Relaxed surfaces of CdCN2 (I-42d)

Miller indices refer to the conventional cell with roughly a = 9.4 Å, c = 5.8 Å. A slab's termination, or an adsorbate's site, needn't be the most stable one. Unless it was free, the lattice is the bulk crystal's, which may come from another functional.

A (110) slab (8 C, 8 Cd and 16 N atoms), relaxed in r2SCAN+rVV10 with the first 16 atoms held:
32
Lattice="5.7913 0 0 2.8957 6.6579 0 0 0 26.123" pbc="T T F"
N 1.11 1.679 10.519
C 2.172 2.102 10.96
Cd 3.62 4.729 11.133
N 3.233 2.543 11.383
N 7.577 5.871 11.411
Cd 5.067 1.4 11.661
C 6.515 5.431 11.834
N 5.454 5.008 12.275
N 5.454 1.65 13.848
C 0.724 1.227 14.289
Cd 5.067 5.258 14.461
N 1.785 0.786 14.712
N 3.233 4.115 14.74
Cd 3.62 1.929 14.99
C 2.172 4.556 15.163
N 6.902 4.979 15.604
N 2.715 2.154 7.368
C 3.704 1.545 7.665
N 4.766 0.94 7.942
N 6.048 4.219 8.131
Cd 7.749 5.49 8.182
Cd 6.592 2.019 8.274
C 4.974 4.658 8.521
N 3.916 5.086 8.955
N 3.916 1.572 17.168
C 4.974 2 17.602
Cd 6.592 4.639 17.849
Cd 1.958 1.168 17.941
N 6.048 2.439 17.992
N 4.766 5.718 18.181
C 3.704 5.113 18.458
N 2.715 4.504 18.755

A (100) slab (12 C, 12 Cd and 24 N atoms), relaxed in r2SCAN+rVV10:
48
Lattice="5.7913 0 0 0 9.4158 0 0 0 29.2517" pbc="T T F"
N 3.113 6.279 8.182
C 2.172 7.062 8.184
Cd 5.067 7.062 8.226
N 1.23 7.844 8.182
N 5.592 4.896 9.253
N 4.543 9.228 9.253
C 3.602 0.216 9.911
C 0.741 4.492 9.911
Cd 3.591 4.974 10.059
Cd 0.753 9.15 10.059
N 2.63 0.611 10.558
N 1.714 4.097 10.558
N 3.995 6.472 11.702
C 5.067 7.062 11.725
N 0.348 7.651 11.702
Cd 2.172 2.354 11.832
Cd 2.172 7.062 12.709
N 0.33 1.728 12.848
C 5.067 2.354 12.839
N 4.013 2.98 12.848
N 1.794 5.303 14.031
N 2.55 8.821 14.031
Cd 0.724 0.418 14.626
Cd 3.62 4.29 14.626
C 0.724 5.287 14.626
C 3.62 8.836 14.626
N 5.445 5.303 15.221
N 4.689 8.821 15.221
N 1.118 1.728 16.403
C 2.172 2.354 16.412
N 3.226 2.98 16.403
Cd 5.067 7.062 16.543
Cd 5.067 2.354 17.419
C 2.172 7.062 17.526
N 3.244 6.472 17.55
N 1.1 7.651 17.55
N 4.609 0.611 18.694
N 5.525 4.097 18.694
Cd 3.649 4.974 19.192
Cd 0.695 9.15 19.192
C 3.637 0.216 19.34
C 0.707 4.492 19.34
N 1.647 4.896 19.999
N 2.696 9.228 19.999
Cd 2.172 7.062 21.025
N 4.126 6.279 21.069
C 5.067 7.062 21.067
N 0.218 7.844 21.069

A (310) slab (16 C, 16 Cd and 32 N atoms), relaxed in r2SCAN+rVV10 with the first 26 atoms held:
64
Lattice="5.7913 0 0 2.8957 14.8876 0 0 0 25.5614" pbc="T T F"
C 6.515 14.73 10.743
N 3.233 5.92 10.953
C 2.172 6.504 11.134
N 6.902 10.786 11.245
N 5.454 3.317 11.257
N 6.902 7.079 11.339
N 5.454 14.549 11.327
C 7.963 11.361 11.45
N 3.233 11.945 11.631
C 0.724 3.135 11.841
Cd 3.62 4.077 12.155
N 1.785 2.93 12.416
Cd 5.067 11.047 12.391
N 4.681 8.98 13.145
Cd 2.172 0.863 13.17
Cd 6.515 7.833 13.407
C 3.62 8.775 13.721
N 3.233 14.853 13.93
C 5.067 0.549 14.112
N 4.006 4.831 14.222
N 5.454 12.249 14.235
N 4.006 1.124 14.317
N 2.558 8.593 14.304
C 5.067 5.406 14.427
N 6.129 5.99 14.609
C 6.515 12.068 14.818
N 1.655 5.817 7.108
C 6.418 5.582 7.695
Cd 3.372 4.829 7.773
Cd 2.421 11.865 7.942
N 6.164 11.541 8.017
C 5.189 12.245 8.196
N 5.358 5.381 8.317
N 2.722 9.667 8.384
N 4.168 12.909 8.369
N 3.283 2.849 8.622
N 1.281 1.435 8.703
C 2.253 2.146 8.668
C 3.714 9.166 8.9
Cd 5.154 2.104 9.347
N 4.698 8.654 9.409
Cd 6.596 9.596 9.41
N 4.665 0.01 10.137
Cd 5.135 6.579 10.132
Cd 3.656 13.891 10.374
Cd 3.656 12.907 15.188
Cd 2.239 5.331 15.429
N 7.561 11.9 15.424
Cd 3.701 2.314 16.151
N 1.802 3.256 16.153
Cd 2.258 9.806 16.215
C 0.818 2.744 16.661
N 6.179 9.061 16.939
C 5.149 9.764 16.894
N 4.176 10.475 16.858
N 5.617 2.244 17.178
N 2.462 6.529 17.245
N 4.168 13.889 17.192
C 5.189 14.553 17.366
N 3.268 0.369 17.545
Cd 5.317 0.045 17.619
Cd 6.267 7.081 17.788
C 3.522 6.329 17.867
N 4.551 6.093 18.454

A (210) slab (20 C, 20 Cd and 40 N atoms), relaxed in r2SCAN+rVV10 with the first 38 atoms held:
80
Lattice="5.7913 0 0 0 21.0543 0 0 0 27.6816" pbc="T T F"
Cd 5.067 6.484 11.401
N 0.338 17.672 11.444
N 2.558 20.293 11.511
N 5.454 2.867 11.96
N 3.233 5.488 12.026
Cd 2.172 16.676 12.07
C 2.172 6.04 12.288
C 0.724 2.605 12.512
N 1.785 14.523 12.524
N 1.11 6.581 12.573
Cd 3.62 13.351 12.621
Cd 3.62 3.493 12.955
N 1.11 10.263 13.003
N 1.785 2.321 13.052
C 0.724 14.238 13.065
C 2.172 10.804 13.288
Cd 2.172 0.167 13.506
N 3.233 11.356 13.55
N 5.454 13.976 13.617
N 2.558 17.605 14.065
N 0.338 20.226 14.132
Cd 5.067 10.36 14.175
C 5.067 20.778 14.394
N 4.681 8.206 14.629
C 3.62 17.343 14.617
N 4.006 0.264 14.678
Cd 0.724 7.034 14.726
N 4.006 3.947 15.109
Cd 0.724 18.231 15.061
C 3.62 7.922 15.17
N 4.681 17.059 15.158
C 5.067 4.487 15.393
Cd 5.067 14.905 15.612
N 0.338 5.039 15.655
N 2.558 7.66 15.722
N 5.454 11.289 16.17
N 3.233 13.909 16.237
Cd 2.172 4.044 16.281
N 3.159 17.377 8.149
N 5.745 15.649 8.316
C 2.215 18.13 8.338
Cd 5.137 18.035 8.359
C 0.92 14.939 8.501
N 1.262 18.886 8.509
N 1.929 14.234 8.659
Cd 3.756 15.28 9.169
Cd 2.232 12.238 9.546
N 2.839 9.805 9.99
N 0.247 11.527 9.965
N 4.464 19.967 9.999
C 3.808 9.117 10.249
C 5.091 12.246 10.204
N 4.11 12.964 10.426
N 4.821 8.435 10.485
Cd 0.711 19.786 10.6
C 3.539 20.136 10.769
Cd 0.852 9.557 10.931
N 4.1 16.33 11.141
C 5.113 16.999 11.314
C 2.218 14.582 16.368
N 1.204 15.252 16.541
Cd 3.747 0.97 16.751
C 0.644 11.445 16.912
Cd 3.607 11.795 17.082
N 1.925 2.092 17.197
N 1.214 18.617 17.256
C 0.912 1.41 17.433
C 2.195 19.335 17.478
N 5.735 0.722 17.692
N 1.568 11.614 17.682
N 3.143 20.054 17.717
Cd 5.128 19.343 18.135
Cd 0.86 16.302 18.513
N 4.824 17.347 19.022
N 4.157 12.695 19.172
C 3.816 16.643 19.181
Cd 2.241 13.546 19.322
C 5.111 13.451 19.343
N 2.849 15.932 19.366
N 0.263 14.204 19.533
